Relaxed point defects in Ca3Ta4O12F2 (R-3m)

Each is one defect in a periodic cell, named by the atoms that it adds and removes. Nearby atoms may have rearranged, and its site needn't be the most stable one. Unless it was free, the lattice is the bulk crystal's, which may come from another functional.

F in place of one Ta atom (Ca12F9O48Ta15, charge -3, atomic moments summing to 0.8 μB), loosely relaxed in r2SCAN:
84
Lattice="0 8.5698 5.9366 7.4216 -4.2849 5.9366 7.4216 4.2849 -5.9366" pbc="T T T"
F 7.423 4.295 -3.446
Ta 7.44 8.497 -2.952
Ca 9.337 5.304 -2.878
Ca 5.579 5.36 -2.892
O 9.609 2.965 -1.901
O 5.052 3.074 -1.899
O 7.324 6.82 -1.858
O 7.381 2.72 -0.412
O 8.775 5.082 -0.365
O 6 5.098 -0.336
F 3.17 0.777 -0.071
Ta 9.241 3.21 0.005
Ta 12.959 3.179 0.044
Ta 5.52 3.276 -0.01
Ta 7.452 6.522 0.092
O 9.719 1.34 0.416
O 7.457 10.158 0.363
O 5.532 1.327 0.489
O 12.492 1.315 0.497
O 3.656 3.52 0.521
O 11.102 3.72 0.476
O 6.034 7.835 0.485
O 8.798 7.749 0.578
O 2.037 1.279 0.674
O 9.693 10.062 1.831
O 5.309 10.227 1.815
O 11.002 -0.494 1.868
O 1.297 3.276 1.86
O 8.829 3.344 1.953
O 13.336 3.365 2.004
O 5.918 3.479 1.972
O 7.375 5.924 1.986
O 3.744 -0.256 2.2
F 3.767 6.252 2.342
F 11.152 6.418 2.441
F 7.448 -0.034 2.488
Ca 9.333 1.033 2.829
Ca 7.498 10.692 2.768
Ta 3.698 -1.952 2.884
Ca 5.537 1.052 2.853
Ca 7.443 -2.167 3.022
Ta 7.396 4.219 2.997
Ca 11.196 4.286 3.02
Ca 9.287 7.487 2.968
Ca 12.915 7.657 2.997
Ta 3.747 10.599 2.975
Ca 5.568 7.38 3.117
Ca 3.804 4.242 3.177
F 7.435 8.593 3.423
F 11.112 2.13 3.546
O 3.893 8.854 3.491
F 3.749 2.126 3.668
O 8.907 5.087 3.97
O 13.412 5.143 3.965
O 11.08 9.099 3.99
O 9.67 -1.477 4.051
O 5.164 -1.331 4.094
O 7.373 2.562 4.064
O 1.543 4.661 4.053
O 5.984 5.003 4.083
O 2.14 7.058 4.998
O 5.263 7.201 5.378
O 9.745 7.216 5.39
O 12.517 7.272 5.371
O 7.384 -1.63 5.463
O 8.832 0.777 5.473
O 11.171 4.863 5.496
O 3.766 4.809 5.567
O 6.073 0.76 5.669
Ta 1.933 5.487 5.822
Ta 9.208 -1.013 5.886
Ta 9.287 5.362 5.906
Ta 13.03 5.421 5.91
Ta 11.111 8.569 5.89
Ta 7.361 2.199 6.022
Ta 5.56 5.546 5.964
O 8.857 3.472 6.322
O 7.468 5.85 6.379
O 6.083 3.458 6.545
O 9.645 5.661 7.799
O 7.635 1.592 7.896
O 5.202 5.681 7.917
Ca 9.443 3.319 8.742
F 7.47 4.255 9.332

F in place of one Ta atom (Ca12F9O48Ta15, charge -5, atomic moments summing to 0.9 μB), loosely relaxed in r2SCAN:
84
Lattice="0 8.5698 5.9366 7.4216 -4.2849 5.9366 7.4216 4.2849 -5.9366" pbc="T T T"
F 7.412 4.277 -3.496
Ca 5.565 5.356 -2.871
Ca 9.268 5.35 -2.912
Ca 7.398 2.167 -2.799
O 9.674 2.944 -1.928
O 5.153 2.952 -1.888
O 7.41 6.914 -1.915
O 7.419 2.685 -0.396
O 6.039 5.078 -0.428
O 8.805 5.078 -0.435
Ta 9.247 3.236 0.149
Ta 7.424 6.391 0.116
Ta 5.589 3.234 0.157
O 2.345 1.331 0.395
O 5.104 1.312 0.405
O 9.755 1.324 0.387
O 12.519 1.346 0.414
O 3.677 3.746 0.377
O 11.157 3.746 0.362
O 6.02 7.798 0.352
O 8.846 7.778 0.357
O 7.446 10.156 0.354
O 3.652 -0.467 1.911
O 11.231 -0.437 1.938
O 1.444 3.349 1.922
O 13.401 3.369 1.917
O 5.245 9.924 1.915
O 9.669 9.887 1.882
O 9.086 3.342 1.969
O 5.726 3.365 1.991
O 7.385 6.217 1.955
F 7.426 -0.068 2.23
F 3.662 6.458 2.208
F 11.185 6.452 2.218
Ca 5.593 7.521 2.74
Ca 9.225 1.149 2.842
Ca 3.714 4.268 2.808
Ca 9.234 7.419 2.792
Ca 5.629 1.147 2.854
Ca 11.03 4.297 2.852
Ta 11.107 10.712 2.952
F 3.698 2.122 3.534
F 11.134 2.146 3.546
F 7.434 8.583 3.528
O 7.432 2.066 3.903
O 1.498 5.103 3.944
O 9.336 5.426 3.919
O 5.426 5.481 3.896
O 5.174 -1.301 3.963
O 9.675 -1.284 3.966
O 13.356 5.13 3.95
O 3.787 9.006 3.973
O 11.103 9.003 3.974
F 7.235 4.384 4.748
O 7.422 -1.605 5.417
O 2.348 7.22 5.401
O 12.514 7.231 5.416
O 3.748 4.836 5.551
O 5.103 7.195 5.633
O 6.02 0.789 5.653
O 8.81 0.785 5.667
Ta 7.415 2.229 5.736
O 11.142 4.833 5.656
O 9.755 7.24 5.72
Ta 9.196 5.326 5.763
Ta 5.572 -1.055 5.901
Ta 9.263 -1.059 5.899
Ta 5.709 5.273 5.897
Ta 1.886 5.354 5.875
Ta 12.978 5.366 5.891
Ta 3.738 8.548 5.9
Ta 11.126 8.569 5.92
O 8.85 3.454 6.391
O 5.95 3.409 6.519
O 7.437 5.981 6.536
O 7.445 1.639 7.825
O 5.137 5.574 7.811
O 9.732 5.561 7.861
Ca 5.578 3.172 8.844
Ca 9.268 3.221 8.75
Ta 7.418 -0.008 8.855
Ca 7.475 6.431 8.858
Ta 11.15 6.428 8.873
F 7.425 4.274 9.419

F in place of one Ta atom (Ca12F9O48Ta15, charge +1, atomic moments summing to 0.9 μB), loosely relaxed in r2SCAN:
84
Lattice="0 8.5698 5.9366 7.4216 -4.2849 5.9366 7.4216 4.2849 -5.9366" pbc="T T T"
F 7.567 4.291 -3.344
Ca 5.689 5.399 -3.058
Ca 7.6 2.175 -2.783
Ca 9.393 5.355 -2.634
O 5.26 2.706 -1.913
O 7.59 6.925 -1.877
O 9.74 2.938 -1.792
O 6.067 5.027 -0.56
O 7.513 2.628 -0.423
O 8.835 5.051 -0.319
Ta 5.622 2.886 0.039
Ta 1.977 3.434 0.013
Ta 7.305 6.28 -0.009
O 8.18 11.171 -0.049
Ta 9.273 3.167 0.086
Ta 12.873 3.247 0.064
Ta 9.361 9.417 0.076
O 0.831 1.674 0.204
O 3.792 3.603 0.413
O 6.099 7.793 0.356
O 9.839 1.332 0.529
O 12.583 1.351 0.458
O 8.857 7.715 0.531
O 11.156 3.782 0.585
O 7.396 10.198 0.627
O 5.374 1.252 0.669
O 11.239 -0.475 1.945
O 13.598 3.391 1.9
O 6.003 3.546 1.875
O 7.366 5.973 1.938
O 5.034 9.701 1.87
O 9.731 9.985 1.908
O 8.907 3.403 2.012
O 1.635 3.479 1.953
O 3.598 -0.235 2.147
F 3.789 6.355 2.299
F 11.187 6.44 2.48
F 7.524 -0.019 2.554
Ta 11.176 -2.082 2.923
Ta 3.745 -1.894 2.874
Ca 5.556 0.97 2.93
Ca 9.303 1.18 2.993
Ta 0.113 4.294 2.996
Ca 3.851 4.27 2.969
Ta 7.382 4.282 2.986
Ca 11.035 4.303 2.981
Ca 9.279 7.431 3.003
Ca 5.57 7.54 2.974
F 7.472 8.586 3.421
F 11.244 2.156 3.452
F 3.845 2.205 3.69
O 3.579 8.779 3.769
O 7.418 2.589 4.02
O 13.506 5.116 4.026
O 8.861 5.205 3.972
O 11.214 9.094 4.007
O 9.779 -1.45 4.107
O 5.21 -1.258 4.078
O 5.964 4.965 4.073
O 1.549 5.175 4.067
F 3.015 8.674 5.105
O 5.315 7.257 5.238
O 7.475 -1.68 5.395
O 8.896 0.844 5.447
O 11.099 4.774 5.364
O 9.816 7.24 5.466
O 12.543 7.186 5.518
O 6.141 0.739 5.58
O 3.738 4.936 5.559
Ta 11.192 8.607 5.836
Ta 12.823 5.277 5.869
Ta 9.226 5.409 5.911
Ta 5.58 5.639 5.909
Ta 7.306 2.265 5.958
O 8.815 3.522 6.311
O 7.463 5.938 6.399
O 6.041 3.509 6.48
O 7.581 1.622 7.82
O 9.703 5.655 7.789
O 5.219 5.773 7.855
Ca 9.301 3.152 8.612
Ca 7.518 6.388 8.795
Ca 5.537 3.375 8.905
F 7.511 4.253 9.326

O in place of one F atom (Ca12F7O49Ta16, charge -1), loosely relaxed in r2SCAN:
84
Lattice="0 8.5698 5.9366 7.4216 -4.2849 5.9366 7.4216 4.2849 -5.9366" pbc="T T T"
O 7.422 4.286 -3.464
Ta 3.715 2.145 -2.969
Ca 7.417 2.236 -3.013
Ca 5.641 5.314 -3.05
Ca 9.197 5.308 -3.006
O 5.12 2.947 -1.877
O 9.729 2.955 -1.879
O 7.425 6.951 -1.879
O 7.424 2.699 -0.387
O 6.049 5.076 -0.381
O 8.796 5.079 -0.393
Ta 5.569 3.211 0.018
Ta 9.281 3.217 0.018
Ta 7.418 6.427 0.017
O 2.348 1.358 0.367
O 12.496 1.357 0.366
O 7.421 10.143 0.368
O 5.088 1.339 0.468
O 9.757 1.342 0.465
O 3.706 3.737 0.462
O 11.142 3.738 0.461
O 6.038 7.779 0.459
O 8.805 7.78 0.465
O 3.695 -0.486 1.908
O 11.154 -0.485 1.905
O 13.422 3.444 1.903
O 1.432 3.451 1.91
O 5.15 9.894 1.906
O 9.692 9.894 1.906
O 5.96 3.437 1.958
O 8.886 3.445 1.954
O 7.423 5.976 1.956
F 7.424 0.014 2.44
F 3.72 6.422 2.44
F 11.124 6.423 2.44
Ta 3.707 -2.14 2.967
Ca 7.423 -2.134 2.969
Ca 5.543 1.067 2.966
Ca 9.294 1.077 2.978
Ta 0 4.282 2.968
Ca 3.692 4.267 2.966
Ta 7.421 4.286 2.974
Ca 11.139 4.272 2.982
Ca 1.858 7.492 2.975
Ca 5.575 7.515 2.974
Ca 9.269 7.521 2.965
Ca 12.982 7.499 2.974
F 3.697 2.135 3.494
F 11.149 2.136 3.494
F 7.421 8.586 3.494
O 5.172 -1.279 3.983
O 9.679 -1.276 3.989
O 7.429 2.62 4.022
O 1.476 5.121 3.986
O 5.979 5.123 4.02
O 8.866 5.119 4.023
O 13.367 5.115 3.987
O 3.726 9.018 3.989
O 11.115 9.018 3.986
O 7.423 -1.575 5.474
O 6.041 0.806 5.489
O 8.802 0.807 5.499
O 3.717 4.83 5.494
O 11.125 4.832 5.495
O 2.344 7.216 5.477
O 5.096 7.222 5.495
O 9.745 7.223 5.494
O 12.498 7.217 5.473
Ta 5.567 -1.069 5.923
Ta 9.28 -1.064 5.928
Ta 7.416 2.144 5.944
Ta 1.856 5.351 5.927
Ta 5.564 5.361 5.942
Ta 9.275 5.355 5.944
Ta 12.986 5.357 5.927
Ta 3.708 8.572 5.929
Ta 11.124 8.569 5.926
O 6.043 3.491 6.379
O 8.798 3.491 6.385
O 7.421 5.877 6.383
O 7.419 1.692 7.877
O 5.172 5.582 7.875
O 9.667 5.586 7.877
F 7.422 4.288 9.437

O in place of one Ca atom (Ca11F8O49Ta16, charge +2), loosely relaxed in r2SCAN:
84
Lattice="0 8.5698 5.9366 7.4216 -4.2849 5.9366 7.4216 4.2849 -5.9366" pbc="T T T"
F 7.363 4.363 -3.423
Ca 7.255 2.205 -2.94
Ta 7.369 8.557 -2.908
O 9.722 3.007 -2.082
O 5.074 3.05 -1.863
O 7.338 6.927 -1.817
O 7.421 2.737 -0.529
O 8.783 5.078 -0.434
Ta 9.313 3.201 -0.264
O 6.036 5.099 -0.27
Ta 11.111 0.012 -0.009
Ta 12.943 3.264 0.046
Ta 9.209 9.679 0.041
Ta 1.849 3.158 0.117
Ta 5.579 3.244 0.086
Ta 7.448 6.426 0.075
Ta 5.567 9.622 0.075
O 11.108 3.731 0.239
O 5.138 1.337 0.398
O 9.705 1.379 0.358
O 2.373 1.308 0.471
O 12.443 1.364 0.465
O 8.774 7.805 0.472
O 3.731 3.683 0.577
O 6.064 7.78 0.571
O 7.413 10.203 0.565
O 3.83 -0.471 1.891
O 11.005 -0.492 1.897
O 6.219 3.338 1.944
O 13.461 3.439 1.908
O 8.993 3.58 1.948
O 9.829 9.842 1.894
O 1.436 3.38 2.025
O 5.134 9.929 2.003
O 7.532 5.923 2.054
F 11.094 6.621 2.287
F 3.595 6.47 2.391
F 7.463 -0.08 2.49
O 9.987 4.224 2.631
Ca 1.916 1.014 2.864
Ca 5.591 1.035 2.862
Ca 5.468 7.542 2.937
Ca 9.335 7.651 2.906
Ta 11.119 -2.06 3.027
Ca 12.971 1.305 3.002
Ca 3.47 4.303 2.969
Ca 12.952 7.267 3.051
Ca 9.305 0.981 3.181
Ta 7.219 4.417 3.226
Ca 7.444 -2.143 3.326
F 3.749 2.13 3.426
F 7.372 8.612 3.42
F 11.082 2.045 3.626
O 9.337 4.852 3.632
O 5.51 5.05 3.751
O 5.25 -1.367 4.017
O 1.439 5.148 4.04
O 3.622 9.047 3.978
O 11.21 9.066 4.003
O 9.669 -1.302 4.109
O 7.635 2.677 4.051
O 13.485 5.152 4.149
O 7.516 5.398 5.09
O 5.136 7.193 5.417
O 9.714 7.174 5.411
O 6.082 0.809 5.46
O 3.674 4.788 5.515
O 2.363 7.216 5.53
O 7.432 -1.61 5.594
O 8.813 0.767 5.611
O 12.455 7.193 5.557
O 11.122 4.794 5.722
Ta 5.453 5.263 5.791
Ta 3.782 8.554 5.895
Ta 7.453 2.125 5.981
Ta 9.373 5.33 6.024
O 6.053 3.495 6.316
O 8.78 3.512 6.503
O 5.34 5.704 7.71
O 7.382 1.66 7.894
O 9.459 5.743 7.857
Ta 3.892 6.388 8.811
Ca 9.198 3.191 8.98
F 7.323 4.241 9.471

O in place of one Ca atom (Ca11F8O49Ta16, charge -2), loosely relaxed in r2SCAN:
84
Lattice="0 8.5698 5.9366 7.4216 -4.2849 5.9366 7.4216 4.2849 -5.9366" pbc="T T T"
F 7.404 4.286 -3.51
Ta 3.727 2.196 -2.931
O 9.6 2.895 -2.034
O 7.372 6.861 -1.951
O 5.05 3.043 -1.826
O 7.363 2.676 -0.642
O 8.811 5.055 -0.508
O 6.091 5.088 -0.298
Ta 9.313 3.217 -0.167
Ta 3.726 0.044 0.044
Ta 11.14 0.011 0.012
Ta 5.619 3.243 0.04
Ta 1.881 3.268 0.02
Ta 7.453 6.457 -0.001
O 11.153 3.687 0.073
Ta 5.561 9.63 0.064
O 8.845 7.795 0.239
O 12.542 1.347 0.418
O 9.805 1.361 0.381
O 2.342 1.371 0.458
O 5.114 1.362 0.526
O 3.711 3.749 0.458
O 7.457 10.171 0.468
O 6.114 7.766 0.565
O 8.264 2.999 1.59
O 13.504 3.432 1.812
O 9.742 9.861 1.844
O 3.692 -0.471 1.948
O 11.195 -0.481 1.906
O 7.683 5.889 1.877
O 1.474 3.446 1.964
O 5.848 3.52 2.022
O 5.256 9.928 2.03
F 11.142 6.496 2.331
O 9.385 3.597 2.359
F 7.506 0.058 2.519
F 3.718 6.497 2.463
Ca 13.007 1.233 2.838
Ca 1.852 1.092 2.914
Ca 3.712 4.314 2.918
Ca 7.48 10.682 2.898
Ca 7.458 -2.115 2.996
Ca 5.61 1.132 2.958
Ta 7.478 4.295 2.973
Ta 14.809 4.281 2.977
Ca 1.859 7.562 3.049
Ca 9.33 1.231 3.139
Ca 9.337 7.271 3.138
Ca 12.958 7.304 3.075
Ca 5.535 7.603 3.061
F 7.51 8.52 3.449
F 3.702 2.149 3.49
F 11.25 1.855 3.812
O 5.264 -1.38 3.904
O 1.443 5.224 3.93
O 9.721 -1.222 4.042
O 7.465 2.631 4.031
O 6.039 5.242 3.953
O 11.139 9.018 4.009
O 3.751 9.067 4.041
O 13.484 5.068 4.135
O 8.686 5.211 4.226
O 7.465 -1.591 5.436
O 6.058 0.799 5.418
O 3.736 4.914 5.386
O 12.524 7.189 5.49
O 2.347 7.277 5.481
O 5.123 7.284 5.503
O 8.793 0.831 5.575
O 9.777 7.21 5.56
O 11.131 4.85 5.826
Ta 5.602 -1.066 5.865
Ta 1.872 5.387 5.881
Ta 5.596 5.403 5.873
Ta 7.379 2.167 5.963
Ta 9.265 5.343 6.047
O 6.021 3.52 6.234
O 8.759 3.489 6.5
O 7.389 5.91 6.516
O 5.091 5.532 7.781
O 7.258 1.667 7.861
O 9.611 5.62 8.006
Ta 3.76 6.359 8.863
F 7.344 4.273 9.424

O in place of one Ca atom (Ca11F8O49Ta16, charge +1, atomic moments summing to 0.9 μB), loosely relaxed in r2SCAN:
84
Lattice="0 8.5698 5.9366 7.4216 -4.2849 5.9366 7.4216 4.2849 -5.9366" pbc="T T T"
F 7.358 4.367 -3.417
Ca 7.261 2.203 -2.934
O 9.714 2.994 -2.084
O 5.079 3.056 -1.868
O 7.333 6.926 -1.824
O 7.413 2.733 -0.527
O 8.777 5.075 -0.439
Ta 9.303 3.185 -0.26
O 6.027 5.106 -0.274
Ta 11.11 0.018 -0.007
Ta 12.944 3.261 0.043
Ta 9.198 9.684 0.042
Ta 1.847 3.171 0.113
Ta 5.576 3.251 0.086
Ta 7.446 6.422 0.073
Ta 5.567 9.628 0.08
O 11.108 3.73 0.221
O 9.705 1.368 0.343
O 5.132 1.337 0.402
O 2.372 1.314 0.468
O 12.448 1.365 0.466
O 8.775 7.804 0.465
O 3.732 3.689 0.575
O 6.072 7.79 0.565
O 7.415 10.217 0.568
O 3.821 -0.474 1.896
O 11.011 -0.481 1.904
O 6.214 3.337 1.949
O 13.448 3.449 1.91
O 9.829 9.829 1.895
O 1.429 3.387 2.022
O 8.991 3.545 1.951
O 5.135 9.933 2.008
O 7.522 5.925 2.052
F 11.106 6.588 2.282
F 3.603 6.465 2.395
F 7.483 -0.076 2.479
O 9.996 4.205 2.622
Ca 1.912 1.016 2.875
Ca 5.601 1.039 2.884
Ca 5.484 7.53 2.935
Ca 9.338 7.61 2.918
Ta 11.119 -2.058 3.031
Ca 12.962 1.3 3.002
Ca 3.465 4.298 2.966
Ta 14.782 4.276 3.03
Ca 12.948 7.278 3.067
Ca 9.31 1.016 3.174
Ta 7.219 4.419 3.231
Ca 7.447 -2.138 3.32
F 3.748 2.129 3.438
F 7.388 8.603 3.407
F 11.09 2.082 3.648
O 9.354 4.852 3.62
O 5.507 5.046 3.746
O 5.245 -1.365 4.008
O 1.433 5.151 4.041
O 3.617 9.049 3.978
O 11.218 9.059 3.996
O 9.672 -1.291 4.103
O 7.618 2.679 4.056
O 13.48 5.155 4.15
O 7.52 5.406 5.08
O 5.135 7.193 5.418
O 9.72 7.162 5.412
O 6.091 0.802 5.454
O 3.674 4.787 5.51
O 2.364 7.215 5.534
O 7.436 -1.606 5.594
O 8.828 0.781 5.614
O 12.457 7.194 5.556
O 11.125 4.787 5.734
Ta 5.454 5.253 5.786
Ta 3.778 8.56 5.898
Ta 7.455 2.123 5.983
Ta 9.374 5.325 6.021
O 6.04 3.492 6.311
O 8.767 3.521 6.516
O 5.348 5.697 7.713
O 7.372 1.664 7.898
O 9.458 5.746 7.862
Ta 3.89 6.383 8.808
Ca 9.203 3.198 8.969
F 7.325 4.24 9.472

O in place of one Ta atom (Ca12F8O49Ta15, charge -1), loosely relaxed in r2SCAN:
84
Lattice="0 8.5698 5.9366 7.4216 -4.2849 5.9366 7.4216 4.2849 -5.9366" pbc="T T T"
F 7.318 4.269 -3.501
Ta 3.762 2.123 -2.943
Ta 7.416 8.462 -2.887
Ca 5.53 5.218 -2.62
O 9.581 2.922 -1.951
O 7.316 6.836 -1.949
O 5.128 2.949 -1.842
O 8.756 5.048 -0.364
O 6.012 5.04 -0.305
O 7.414 2.678 -0.221
Ta 9.277 3.211 -0.132
Ta 11.155 0.035 0.041
Ta 5.608 9.66 -0.002
Ta 5.561 3.174 0.229
Ta 7.385 6.366 0.215
O 8.81 7.75 0.311
O 5.014 1.291 0.423
O 2.252 1.351 0.382
O 12.512 1.429 0.368
O 3.643 3.734 0.433
O 6.022 7.802 0.381
O 9.776 1.377 0.513
O 11.069 3.767 0.495
O 7.449 10.159 0.459
O 3.559 -0.465 1.921
O 1.353 3.411 1.877
O 13.375 3.651 1.856
O 9.667 9.84 1.926
O 5.207 9.909 1.934
O 11.195 -0.441 1.955
O 7.442 6.217 2.019
O 5.737 3.218 2.072
O 8.94 3.295 2.155
F 3.672 6.436 2.372
F 11.181 6.521 2.412
F 7.376 0.061 2.478
Ca 1.759 1.125 2.767
Ca 7.441 10.667 2.839
Ca 9.381 0.929 2.944
Ca 5.402 1.016 2.94
O 7.951 3.673 3.012
Ca 3.833 4.282 2.99
Ca 11.235 4.357 2.962
Ca 5.613 7.402 2.954
Ca 9.212 7.416 3.003
Ca 1.866 7.446 3.088
Ca 12.964 7.599 3.088
F 3.545 2.122 3.529
F 11.146 2.186 3.5
F 7.403 8.608 3.571
O 7.743 2.642 3.825
O 9.163 5.213 3.929
O 5.773 5.258 3.931
O 9.655 -1.301 3.963
O 5.011 -1.186 4.01
O 1.459 5.109 3.974
O 13.418 5.191 3.997
O 3.655 9.01 3.981
O 11.165 9.086 4.035
O 8.762 0.818 5.447
O 6.049 0.902 5.356
O 2.3 7.19 5.438
O 7.359 -1.527 5.456
O 11.188 4.862 5.531
O 9.779 7.277 5.487
O 12.538 7.272 5.508
O 3.717 4.816 5.565
O 5.057 7.259 5.573
Ta 5.628 5.376 5.732
Ta 9.302 5.363 5.846
Ta 5.54 -1.01 5.91
Ta 9.248 -1.039 5.884
Ta 1.889 5.284 5.921
Ta 3.641 8.544 5.921
Ta 7.394 2.135 6.073
O 8.795 3.506 6.184
O 6.075 3.519 6.308
O 7.455 5.907 6.303
O 9.717 5.632 7.806
O 7.473 1.733 7.884
O 5.217 5.624 7.874
Ca 7.522 6.434 8.683
Ta 3.769 6.372 8.816
F 7.456 4.35 9.41

O in place of one Ta atom (Ca12F8O49Ta15, charge -3), loosely relaxed in r2SCAN:
84
Lattice="0 8.5698 5.9366 7.4216 -4.2849 5.9366 7.4216 4.2849 -5.9366" pbc="T T T"
F 7.511 4.286 -3.485
Ta 3.816 2.224 -2.954
Ta 7.431 8.418 -2.916
Ca 7.5 2.192 -2.762
Ca 5.737 5.34 -2.687
Ca 9.341 5.26 -2.692
O 5.248 3.018 -1.967
O 9.733 2.991 -1.89
O 7.526 6.814 -1.889
O 7.452 2.684 -0.374
O 8.862 5.047 -0.293
O 6.107 5.078 -0.347
Ta 3.7 0.042 -0.031
Ta 9.211 9.708 -0.017
O 12.543 1.309 0.107
O 9.784 1.223 0.231
Ta 9.3 3.15 0.157
Ta 5.625 3.236 0.205
O 5.072 1.344 0.312
Ta 7.499 6.367 0.277
O 7.335 10.171 0.347
O 2.307 1.402 0.35
O 11.232 3.714 0.388
O 3.717 3.779 0.372
O 6.033 7.73 0.442
O 8.802 7.831 0.408
O 11.244 -0.518 1.763
O 13.528 3.249 1.827
O 3.571 -0.425 1.881
O 1.469 3.497 1.872
O 5.108 9.838 1.867
O 9.545 9.983 1.932
O 9.227 3.13 1.982
O 5.78 3.297 2.015
O 7.54 6.208 2.093
F 3.571 6.535 2.284
F 7.44 0.107 2.445
F 11.048 6.361 2.443
Ca 3.707 4.333 2.752
Ca 5.572 7.429 2.856
Ca 9.241 7.616 2.892
Ca 11.058 4.188 2.959
Ca 9.319 1.124 3.102
Ca 5.68 1.297 3.14
F 7.351 8.616 3.549
F 11.27 2.063 3.605
F 3.688 2.219 3.558
O 7.672 4.069 3.824
O 11.113 8.985 3.836
O 5.167 -1.219 3.898
O 5.467 5.34 3.855
O 9.818 -1.12 3.972
O 13.291 4.833 3.986
O 1.404 5.143 3.978
O 3.635 9.083 3.956
O 7.64 2.618 4.073
O 8.971 4.562 4.136
O 7.473 -1.556 5.301
O 9.736 7.141 5.309
O 12.49 7.119 5.28
O 2.28 7.265 5.421
O 6.091 0.817 5.453
O 11.061 4.788 5.538
O 8.797 0.862 5.559
O 5.051 7.285 5.554
O 3.615 4.851 5.661
Ta 5.502 5.358 5.679
Ta 11.186 8.529 5.793
Ta 5.614 -1.066 5.852
Ta 9.286 -1.044 5.876
Ta 12.94 5.268 5.879
Ta 9.246 5.4 6.017
Ta 7.437 2.183 6.113
O 7.377 5.887 6.195
O 5.999 3.501 6.264
O 8.727 3.519 6.635
O 5.139 5.656 7.79
O 7.224 1.629 7.935
O 9.597 5.743 7.877
Ca 5.448 3.313 8.74
Ca 7.246 6.488 8.713
Ta 3.702 6.469 8.84
Ca 9.256 3.335 9.009
F 7.315 4.356 9.35

O in place of one Ta atom (Ca12F8O49Ta15, charge -5), loosely relaxed in r2SCAN:
84
Lattice="0 8.5698 5.9366 7.4216 -4.2849 5.9366 7.4216 4.2849 -5.9366" pbc="T T T"
F 7.521 4.301 -3.449
Ca 9.343 5.302 -2.661
O 5.25 2.92 -2.091
O 9.88 3.142 -1.837
O 7.794 6.977 -1.841
O 7.487 2.678 -0.655
O 6.136 5.107 -0.595
O 3.681 3.77 -0.208
O 8.87 5.054 -0.239
Ta 5.613 3.278 -0.118
Ta 3.71 0.028 0.018
Ta 9.219 3.136 0.149
Ta 12.997 3.189 0.145
Ta 9.248 9.686 0.147
O 9.77 1.248 0.175
Ta 7.484 6.39 0.163
O 6.036 7.741 0.233
O 5.12 1.397 0.305
O 12.557 1.273 0.539
O 2.375 1.418 0.504
O 11.17 3.644 0.561
O 8.857 7.81 0.553
O 7.391 10.149 0.552
O 6.533 3.337 1.682
O 5.092 3.64 1.799
O 11.116 -0.498 1.884
O 1.642 3.607 1.901
O 5.104 9.77 1.89
O 3.821 -0.349 1.973
O 9.059 3.084 1.981
O 7.343 6.234 1.981
O 13.542 3.249 2.084
O 9.652 9.976 2.084
F 7.341 0.003 2.335
F 3.679 6.414 2.445
F 11.198 6.389 2.428
Ca 5.586 1.381 2.644
Ca 12.951 0.953 2.918
Ca 10.93 4.193 2.927
Ca 9.217 7.356 2.929
Ta 3.779 -2.057 3.019
Ta 0.121 4.278 3
Ca 13.091 7.363 3.007
Ca 7.351 10.678 2.954
Ca 7.275 -2.058 3.126
Ca 5.635 7.292 3.092
Ca 9.108 1.124 3.156
Ca 3.637 4.373 3.426
F 11.136 2.043 3.55
F 7.423 8.56 3.574
F 3.764 2.141 3.741
O 9.06 5.205 3.85
O 9.489 -1.397 3.868
O 7.169 2.266 4.048
O 13.512 5.163 3.993
O 3.593 9.057 4.029
O 11.351 9.057 3.967
O 5.212 -1.287 4.149
O 1.502 5.169 4.15
O 5.7 5.172 4.064
O 11.17 4.771 5.4
O 9.83 7.21 5.421
O 12.569 7.183 5.448
O 7.427 -1.601 5.517
O 8.766 0.8 5.502
O 5.082 7.294 5.503
Ta 9.244 5.329 5.664
O 2.314 7.274 5.692
O 3.683 4.873 5.752
Ta 9.305 -1.042 5.903
Ta 7.348 2.167 5.867
Ta 12.951 5.285 5.919
Ta 5.628 5.377 5.891
Ta 11.182 8.541 5.873
O 5.992 0.766 5.974
O 8.8 3.487 6.247
O 7.472 5.92 6.252
O 6.058 3.542 6.514
O 9.796 5.511 7.704
O 7.589 1.713 7.935
O 5.258 5.838 7.869
Ca 9.271 3.318 8.572
Ta 11.042 6.398 8.852
F 7.472 4.321 9.41
